Relaxed structures from a DFT study of an extra N atom in amorphous Ta36Si14N50

They can include metastable forms, forms that only their symmetry keeps from distorting, and reference structures, such as a clean host or a free molecule. Many lattices were held, and may come from another functional. Learned potentials proposed many of the starting structures, and made any amorphous part.

A cell of the glass with one added N atom (57 N, 16 Si and 40 Ta atoms), relaxed in r2SCAN:
113
Lattice="10.9999 0.1486 -0.1137 0.1466 11.0751 -0.1838 -0.1111 -0.1854 11.3589" pbc="T T T"
N 8.366 6.041 -0.087
Si 10.199 2.532 0.023
N 5.039 2.146 0.177
N 7.611 0.645 0.258
N 0.894 2.591 0.333
Si 2.102 3.837 0.33
N 4.561 5.194 0.343
N 1.442 5.403 0.345
N 9.615 9.679 0.269
Ta 0.545 8.804 0.564
Ta 5.844 9.095 0.676
Ta 8.681 7.858 0.769
N 2.813 0.522 1.029
Si 6.289 1.316 1.054
Ta 8.231 4.245 1.082
Ta 3.52 6.894 1.11
Ta 9.571 0.368 1.533
N 9.403 2.484 1.541
N 4.109 8.73 1.552
Ta 5.046 3.923 1.727
N 1.715 7.704 1.802
N 5.66 11.088 1.809
N 2.949 3.467 1.866
N 6.663 5.311 1.877
N 9.751 4.948 1.973
N 6.784 2.68 2.05
Ta 0.302 6.08 2.063
N 7.332 8.854 2.062
N 9.944 7.711 2.336
Ta 1.641 1.957 2.397
Ta 3.723 10.425 2.466
Si 0.62 10.405 2.81
N 8.132 0.382 2.934
Ta 6.926 7.006 2.987
Ta 10.402 3.413 3.145
Si 4.512 5.909 3.406
N 1.904 0.225 3.474
Si 7.409 1.943 3.531
Ta 6.652 10.253 3.451
Ta 2.228 7.175 3.818
Ta 2.495 4.27 3.87
N 2.997 9.037 4.002
N 5.97 8.463 4.192
N 4.69 10.889 4.238
N 8.988 2.354 4.286
N 1.133 2.63 4.335
N 0.179 9.635 4.341
Ta 9.569 11.081 4.293
Ta 9.999 7.967 4.352
N 3.888 2.472 4.593
Si 0.22 5.537 4.602
N 8.134 6.734 4.607
N 8.423 9.612 4.767
Ta 2.79 0.874 5.259
Ta 5.631 1.442 5.299
Si 6.038 4.222 5.396
Ta 4.433 8.976 5.455
Ta 4.07 6.051 5.817
Ta 1.507 9.116 5.789
Ta 7.334 8.172 5.882
Si 9.068 2.332 6
N 2.73 7.568 6.034
Ta 0.821 3.538 6.249
N 10.074 0.939 6.296
N 2.545 4.765 6.331
Ta 9.148 5.709 6.252
N 5.985 10.328 6.304
N 7.516 1.725 6.409
Ta 3.91 3.292 6.525
N 7.268 4.595 6.581
N 5.47 7.386 6.581
N 3.101 10.392 6.574
N 9.762 3.723 6.67
N 2.157 2.031 6.767
Ta 1.278 6.36 7.027
Ta 7.63 11.021 7.157
Ta 9.774 8.474 7.339
N 8.01 7.053 7.489
N 0.513 9.598 7.481
N 10.434 6.607 7.699
Si 10.569 0.192 7.79
Ta 6.396 2.8 7.796
Ta 6.235 5.913 7.845
Ta 4.589 0.384 7.856
N 9.281 10.499 8.239
N 4.357 2.473 8.362
N 0.808 3.647 8.432
N 6.49 0.717 8.749
Ta 2.202 9.884 8.715
Ta 2.166 2.225 8.815
Ta 9.953 3.977 8.772
N 0.698 0.788 8.924
N 1.803 6.344 9.04
N 3.6 8.428 9.004
Si 5.041 9.368 9.191
N 4.737 5.828 9.305
Ta 8.959 6.441 9.319
N 3.022 0.521 9.687
Si 7.444 4.031 9.663
Si 3.35 6.886 9.75
Si 7.037 8.263 9.819
Ta 4.812 3.831 9.971
Si 0.602 5.856 10.233
Ta 8.542 10.469 10.198
N 2.871 3.378 10.274
N 1.305 9.305 10.338
N 9.091 3.441 10.523
N 5.009 10.227 10.71
N 10.509 7.185 10.828
N 10.047 0.705 10.877
Ta 1.083 0.254 11.058
Ta 6.201 6.057 11.114
Si 3.937 0.559 11.17
